Relaxed structures from a DFT study of Ti(CH3C(CH2)CH3)I3 adsorbed on Al-terminated Al3Ti(110)

They can include metastable forms and reference structures, such as a clean host or a free molecule. Learned potentials proposed many of the starting structures, and made any amorphous part.

A slab (Al66C4H8I3Ti19, net moment 0.3 μB), relaxed in rev-vdW-DF2 with the first 48 atoms held:
100
Lattice="10.842 0 0 -2.7105 12.9145 0 0 0 25" pbc="T T F"
Al 1.355 2.152 6
Al 4.066 2.152 6
Al 6.776 2.152 6
Al 9.487 2.152 6
Al -1.355 6.457 6
Al 1.355 6.457 6
Al 4.066 6.457 6
Al 6.776 6.457 6
Al -1.355 10.762 6
Al 1.355 10.762 6
Al 4.066 10.762 6
Al 6.776 10.762 6
Al 0 0 7.355
Ti 2.711 0 7.355
Al 5.421 0 7.355
Ti 8.132 0 7.355
Ti 0 4.305 7.355
Al 2.71 4.305 7.355
Ti 5.421 4.305 7.355
Al 8.132 4.305 7.355
Al 0 8.61 7.355
Ti 2.711 8.61 7.355
Al 5.421 8.61 7.355
Ti 8.131 8.61 7.355
Al 1.355 2.152 8.71
Al 4.066 2.152 8.71
Al 6.776 2.152 8.71
Al 9.487 2.152 8.71
Al -1.355 6.457 8.71
Al 1.355 6.457 8.71
Al 4.066 6.457 8.71
Al 6.776 6.457 8.71
Al -1.355 10.762 8.71
Al 1.355 10.762 8.71
Al 4.066 10.762 8.71
Al 6.776 10.762 8.71
Ti 0 0 10.066
Al 2.711 0 10.066
Ti 5.421 0 10.066
Al 8.132 0 10.066
Al 0 4.305 10.066
Ti 2.71 4.305 10.066
Al 5.421 4.305 10.066
Ti 8.132 4.305 10.066
Ti 0 8.61 10.066
Al 2.711 8.61 10.066
Ti 5.421 8.61 10.066
Al 8.131 8.61 10.066
Al 6.78 2.147 11.406
Al 9.492 2.144 11.386
Al 1.363 2.151 11.368
Al 4.064 2.154 11.376
Al 1.352 6.458 11.409
Al 4.063 6.461 11.412
Al 6.774 6.458 11.41
Al 9.483 6.454 11.404
Al -1.356 10.761 11.449
Al 1.353 10.764 11.354
Al 4.068 10.761 11.388
Al 6.778 10.773 11.403
Ti 2.725 0.008 12.746
Ti 8.119 8.603 12.744
Ti 0.007 4.287 12.765
Ti 5.414 4.295 12.774
Ti 2.699 8.625 12.76
Ti 5.427 12.912 12.833
Al 5.417 0.014 12.925
Al -2.683 12.89 12.918
Al 2.712 4.334 12.967
Al 8.126 4.281 12.998
Al -0.023 8.609 12.97
Al 5.417 8.625 12.981
Al 1.391 2.146 14.007
Al 4.045 2.152 14.022
Al 1.338 10.772 13.971
Al 6.766 2.133 14.133
Al 9.512 2.172 14.084
Al 1.35 6.458 14.066
Al 4.063 6.464 14.072
Al 6.771 6.456 14.066
Al 9.479 6.455 14.058
Al 4.028 10.747 14.092
Al 6.789 10.769 14.14
Al -1.315 10.755 14.22
Ti 5.631 12.759 15.621
C -2.021 10.822 16.174
C 7.286 11.044 16.184
H 8.596 8.643 16.368
H -1.31 12.902 16.373
H 6.791 10.127 16.552
I 6.265 1.63 16.755
I 9.993 1.875 16.77
H -0.626 9.246 16.792
C -1.704 9.478 16.841
I 3.922 10.786 16.82
H -0.17 11.671 16.941
C -1.24 11.93 16.882
H 7.025 11.812 16.962
H -1.991 9.504 17.911
H -1.61 12.067 17.919

A slab (Al66C4H8I3Ti19), relaxed in rev-vdW-DF2 with the first 48 atoms held:
100
Lattice="10.842 0 0 -2.7105 12.9145 0 0 0 25" pbc="T T F"
Al 1.355 2.152 6
Al 4.066 2.152 6
Al 6.776 2.152 6
Al 9.487 2.152 6
Al -1.355 6.457 6
Al 1.355 6.457 6
Al 4.066 6.457 6
Al 6.776 6.457 6
Al -1.355 10.762 6
Al 1.355 10.762 6
Al 4.066 10.762 6
Al 6.776 10.762 6
Al 0 0 7.355
Ti 2.711 0 7.355
Al 5.421 0 7.355
Ti 8.132 0 7.355
Ti 0 4.305 7.355
Al 2.71 4.305 7.355
Ti 5.421 4.305 7.355
Al 8.132 4.305 7.355
Al 0 8.61 7.355
Ti 2.711 8.61 7.355
Al 5.421 8.61 7.355
Ti 8.131 8.61 7.355
Al 1.355 2.152 8.71
Al 4.066 2.152 8.71
Al 6.776 2.152 8.71
Al 9.487 2.152 8.71
Al -1.355 6.457 8.71
Al 1.355 6.457 8.71
Al 4.066 6.457 8.71
Al 6.776 6.457 8.71
Al -1.355 10.762 8.71
Al 1.355 10.762 8.71
Al 4.066 10.762 8.71
Al 6.776 10.762 8.71
Ti 0 0 10.066
Al 2.711 0 10.066
Ti 5.421 0 10.066
Al 8.132 0 10.066
Al 0 4.305 10.066
Ti 2.71 4.305 10.066
Al 5.421 4.305 10.066
Ti 8.132 4.305 10.066
Ti 0 8.61 10.066
Al 2.711 8.61 10.066
Ti 5.421 8.61 10.066
Al 8.131 8.61 10.066
Al 1.359 2.147 11.412
Al 4.07 2.149 11.408
Al 9.489 2.149 11.404
Al 6.781 2.153 11.403
Al 4.059 6.45 11.404
Al 6.784 6.438 11.376
Al 1.343 6.46 11.361
Al -1.361 10.762 11.379
Al 1.347 10.767 11.397
Al 4.051 10.778 11.403
Al 6.776 10.774 11.409
Al 9.476 6.454 11.463
Ti 8.128 0.001 12.754
Ti 0.028 4.286 12.757
Ti 5.432 4.286 12.757
Ti 2.689 8.612 12.758
Ti 8.082 8.631 12.767
Ti -0.012 12.909 12.757
Al 8.154 4.306 12.935
Al 5.391 8.583 12.857
Al 2.701 12.896 12.911
Al 10.834 0.006 12.974
Al 2.734 4.272 12.994
Al -0.027 8.573 12.995
Al 1.374 6.422 13.981
Al -1.378 10.75 14.004
Al 1.362 2.137 14.07
Al 4.07 2.128 14.067
Al 6.783 2.125 14.056
Al 9.495 2.147 14.062
Al 4.086 6.441 14.112
Al 6.793 6.397 14.065
Al 1.304 10.777 14.112
Al 4.086 10.768 14.126
Al 6.754 10.8 14.135
Al -1.301 6.373 14.214
Ti 5.951 8.395 15.506
C 8.81 6.483 16.169
C 7.293 6.69 16.183
H -1.515 8.622 16.279
H 8.68 4.31 16.463
H 6.781 5.769 16.515
I 2.546 11.163 16.52
H -0.201 7.528 16.773
C -1.294 7.672 16.793
H -0.57 5 16.855
C 9.186 5.188 16.899
I 3.844 7.212 16.85
H 7.029 7.436 16.993
I 6.734 10.553 17.019
H -1.595 7.793 17.854
H 8.898 5.247 17.966

A slab (Al66C4H8I3Ti19), relaxed in rev-vdW-DF2 with the first 48 atoms held:
100
Lattice="10.842 0 0 -2.7105 12.9145 0 0 0 25" pbc="T T F"
Al 1.355 2.152 6
Al 4.066 2.152 6
Al 6.776 2.152 6
Al 9.487 2.152 6
Al -1.355 6.457 6
Al 1.355 6.457 6
Al 4.066 6.457 6
Al 6.776 6.457 6
Al -1.355 10.762 6
Al 1.355 10.762 6
Al 4.066 10.762 6
Al 6.776 10.762 6
Al 0 0 7.355
Ti 2.711 0 7.355
Al 5.421 0 7.355
Ti 8.132 0 7.355
Ti 0 4.305 7.355
Al 2.71 4.305 7.355
Ti 5.421 4.305 7.355
Al 8.132 4.305 7.355
Al 0 8.61 7.355
Ti 2.711 8.61 7.355
Al 5.421 8.61 7.355
Ti 8.131 8.61 7.355
Al 1.355 2.152 8.71
Al 4.066 2.152 8.71
Al 6.776 2.152 8.71
Al 9.487 2.152 8.71
Al -1.355 6.457 8.71
Al 1.355 6.457 8.71
Al 4.066 6.457 8.71
Al 6.776 6.457 8.71
Al -1.355 10.762 8.71
Al 1.355 10.762 8.71
Al 4.066 10.762 8.71
Al 6.776 10.762 8.71
Ti 0 0 10.066
Al 2.711 0 10.066
Ti 5.421 0 10.066
Al 8.132 0 10.066
Al 0 4.305 10.066
Ti 2.71 4.305 10.066
Al 5.421 4.305 10.066
Ti 8.132 4.305 10.066
Ti 0 8.61 10.066
Al 2.711 8.61 10.066
Ti 5.421 8.61 10.066
Al 8.131 8.61 10.066
Al 9.487 2.138 11.398
Al 1.353 2.154 11.449
Al 4.064 2.152 11.359
Al 6.78 2.158 11.394
Al 1.354 6.457 11.407
Al 4.064 6.463 11.41
Al 6.771 6.461 11.41
Al 9.483 6.451 11.406
Al -1.344 10.764 11.369
Al 1.356 10.763 11.378
Al 4.069 10.768 11.409
Al 6.78 10.765 11.386
Ti 8.139 -0.001 12.84
Ti -0.016 4.304 12.756
Ti 5.408 4.301 12.758
Ti 2.706 8.63 12.779
Ti 8.139 8.621 12.758
Ti 0.013 12.911 12.75
Al 0.029 0.024 12.89
Al 2.707 12.902 12.928
Al 2.69 4.312 12.977
Al 8.119 4.298 12.978
Al 0.001 8.589 12.963
Al 5.416 8.629 12.993
Al 4.055 2.146 13.978
Al -1.32 10.777 14.008
Al 1.335 10.767 14.025
Al 6.738 2.175 14.107
Al 9.487 2.173 14.113
Al 1.351 6.462 14.064
Al 4.065 6.462 14.067
Al 6.77 6.458 14.07
Al 9.475 6.466 14.061
Al 6.808 10.713 14.094
Al 4.051 10.792 14.145
Al 1.403 2.18 14.229
Ti 8.402 0.136 15.606
H 10.444 0.249 15.79
C 10.166 1.319 16.004
C 0.661 2.038 16.168
H -0.246 4.041 16.198
H 1.819 0.216 16.607
I 6.875 2.314 16.823
C 0.451 3.422 16.786
I 7.174 10.73 16.802
I 3.512 11.478 16.752
H 1.403 3.973 16.861
C 1.613 1.208 17.041
H 9.6 1.317 16.984
H 2.579 1.725 17.163
H 0.037 3.329 17.809
H 1.184 1.052 18.051

A slab (Al66C4H8I3Ti19), relaxed in rev-vdW-DF2 with the first 48 atoms held:
100
Lattice="10.842 0 0 -2.7105 12.9145 0 0 0 25" pbc="T T F"
Al 1.355 2.152 6
Al 4.066 2.152 6
Al 6.776 2.152 6
Al 9.487 2.152 6
Al -1.355 6.457 6
Al 1.355 6.457 6
Al 4.066 6.457 6
Al 6.776 6.457 6
Al -1.355 10.762 6
Al 1.355 10.762 6
Al 4.066 10.762 6
Al 6.776 10.762 6
Al 0 0 7.355
Ti 2.711 0 7.355
Al 5.421 0 7.355
Ti 8.132 0 7.355
Ti 0 4.305 7.355
Al 2.71 4.305 7.355
Ti 5.421 4.305 7.355
Al 8.132 4.305 7.355
Al 0 8.61 7.355
Ti 2.711 8.61 7.355
Al 5.421 8.61 7.355
Ti 8.131 8.61 7.355
Al 1.355 2.152 8.71
Al 4.066 2.152 8.71
Al 6.776 2.152 8.71
Al 9.487 2.152 8.71
Al -1.355 6.457 8.71
Al 1.355 6.457 8.71
Al 4.066 6.457 8.71
Al 6.776 6.457 8.71
Al -1.355 10.762 8.71
Al 1.355 10.762 8.71
Al 4.066 10.762 8.71
Al 6.776 10.762 8.71
Ti 0 0 10.066
Al 2.711 0 10.066
Ti 5.421 0 10.066
Al 8.132 0 10.066
Al 0 4.305 10.066
Ti 2.71 4.305 10.066
Al 5.421 4.305 10.066
Ti 8.132 4.305 10.066
Ti 0 8.61 10.066
Al 2.711 8.61 10.066
Ti 5.421 8.61 10.066
Al 8.131 8.61 10.066
Al 1.35 2.164 11.388
Al 4.061 2.153 11.388
Al 6.77 2.154 11.363
Al 6.776 6.447 11.381
Al 1.352 6.46 11.412
Al 4.071 6.46 11.386
Al 9.486 6.452 11.361
Al -1.36 10.766 11.409
Al 1.35 10.761 11.41
Al 4.06 10.763 11.413
Al 6.77 10.764 11.406
Al 9.497 2.15 11.457
Ti 2.692 0 12.763
Ti 8.113 0.016 12.768
Ti -0.014 4.327 12.765
Ti 5.426 4.307 12.751
Ti 2.709 8.591 12.784
Ti 8.125 8.607 12.751
Al 2.714 4.314 12.906
Al 10.823 0.012 12.978
Al 8.137 4.29 12.985
Al 0.004 8.618 12.99
Al 5.42 8.629 12.978
Al 2.683 12.89 12.958
Al 6.738 2.142 13.979
Al 4.084 6.444 14.027
Al -1.361 6.515 14.024
Al 1.281 2.202 14.068
Al 4.098 2.189 14.075
Al 6.739 6.449 14.065
Al -1.373 10.761 14.068
Al 1.345 10.759 14.076
Al 4.056 10.758 14.072
Al 6.766 10.767 14.059
Al 1.367 6.448 14.162
Al 9.406 2.05 14.283
Ti -0.413 4.175 15.499
H 9.296 0.081 16.202
H 7.27 1.526 16.453
I 2.95 1.803 16.496
H 0.074 0.7 16.628
I 8.36 6.113 16.579
C 9.333 2.236 16.691
C 9.842 0.796 16.841
H 7.388 3.282 16.792
I 1.546 5.781 16.816
C 7.837 2.301 17.001
C 10.125 3.234 17.393
H 0.301 2.925 17.675
H 9.679 0.484 17.89
H 7.686 2.089 18.077
H 9.64 3.849 18.157

A slab (Al66C4H8I3Ti19), relaxed in rev-vdW-DF2 with the first 48 atoms held:
100
Lattice="10.842 0 0 -2.7105 12.9145 0 0 0 25" pbc="T T F"
Al 1.355 2.152 6
Al 4.066 2.152 6
Al 6.776 2.152 6
Al 9.487 2.152 6
Al -1.355 6.457 6
Al 1.355 6.457 6
Al 4.066 6.457 6
Al 6.776 6.457 6
Al -1.355 10.762 6
Al 1.355 10.762 6
Al 4.066 10.762 6
Al 6.776 10.762 6
Al 0 0 7.355
Ti 2.711 0 7.355
Al 5.421 0 7.355
Ti 8.132 0 7.355
Ti 0 4.305 7.355
Al 2.71 4.305 7.355
Ti 5.421 4.305 7.355
Al 8.132 4.305 7.355
Al 0 8.61 7.355
Ti 2.711 8.61 7.355
Al 5.421 8.61 7.355
Ti 8.131 8.61 7.355
Al 1.355 2.152 8.71
Al 4.066 2.152 8.71
Al 6.776 2.152 8.71
Al 9.487 2.152 8.71
Al -1.355 6.457 8.71
Al 1.355 6.457 8.71
Al 4.066 6.457 8.71
Al 6.776 6.457 8.71
Al -1.355 10.762 8.71
Al 1.355 10.762 8.71
Al 4.066 10.762 8.71
Al 6.776 10.762 8.71
Ti 0 0 10.066
Al 2.711 0 10.066
Ti 5.421 0 10.066
Al 8.132 0 10.066
Al 0 4.305 10.066
Ti 2.71 4.305 10.066
Al 5.421 4.305 10.066
Ti 8.132 4.305 10.066
Ti 0 8.61 10.066
Al 2.711 8.61 10.066
Ti 5.421 8.61 10.066
Al 8.131 8.61 10.066
Al 4.065 2.148 11.363
Al 6.78 2.142 11.387
Al 9.482 2.145 11.446
Al 1.36 2.156 11.361
Al -1.354 6.45 11.41
Al 1.356 6.459 11.413
Al 4.069 6.466 11.41
Al 6.779 6.454 11.406
Al -1.35 10.763 11.369
Al 1.354 10.765 11.376
Al 4.071 10.77 11.409
Al 6.774 10.77 11.4
Ti 2.703 -0.001 12.75
Ti 8.142 0 12.826
Ti 0.01 4.29 12.771
Ti 5.417 4.297 12.758
Ti 2.702 8.628 12.775
Ti 8.139 8.609 12.755
Al 2.701 12.902 12.913
Al 0.008 0.013 12.999
Al 2.719 4.345 12.958
Al 8.132 4.258 12.994
Al -0.002 8.577 12.969
Al 5.418 8.646 12.99
Al 4.04 2.145 14.005
Al 1.389 2.171 13.968
Al -1.333 10.755 14.009
Al 1.326 10.767 14.024
Al 6.757 2.113 14.082
Al 9.483 6.441 14.066
Al 1.357 6.458 14.074
Al 4.073 6.466 14.071
Al 6.777 6.459 14.06
Al 4.047 10.802 14.138
Al 6.779 10.769 14.102
Al 9.487 2.159 14.233
Ti 8.449 0.189 15.932
H -0.377 2.758 16.154
H 1.109 0.74 16.367
C 9.563 2.171 16.403
I 6.133 2.016 16.724
I 7.198 10.603 16.741
H 8.828 2.859 16.842
I 3.532 11.179 16.775
C 9.947 0.97 17.184
C 0.591 0.747 17.343
H -1.894 12.707 17.837
H 1.041 1.558 17.948
H 8.091 0.263 18.189
C 9.108 0.677 18.413
H 8.896 1.59 18.998
H 6.882 12.839 19.049
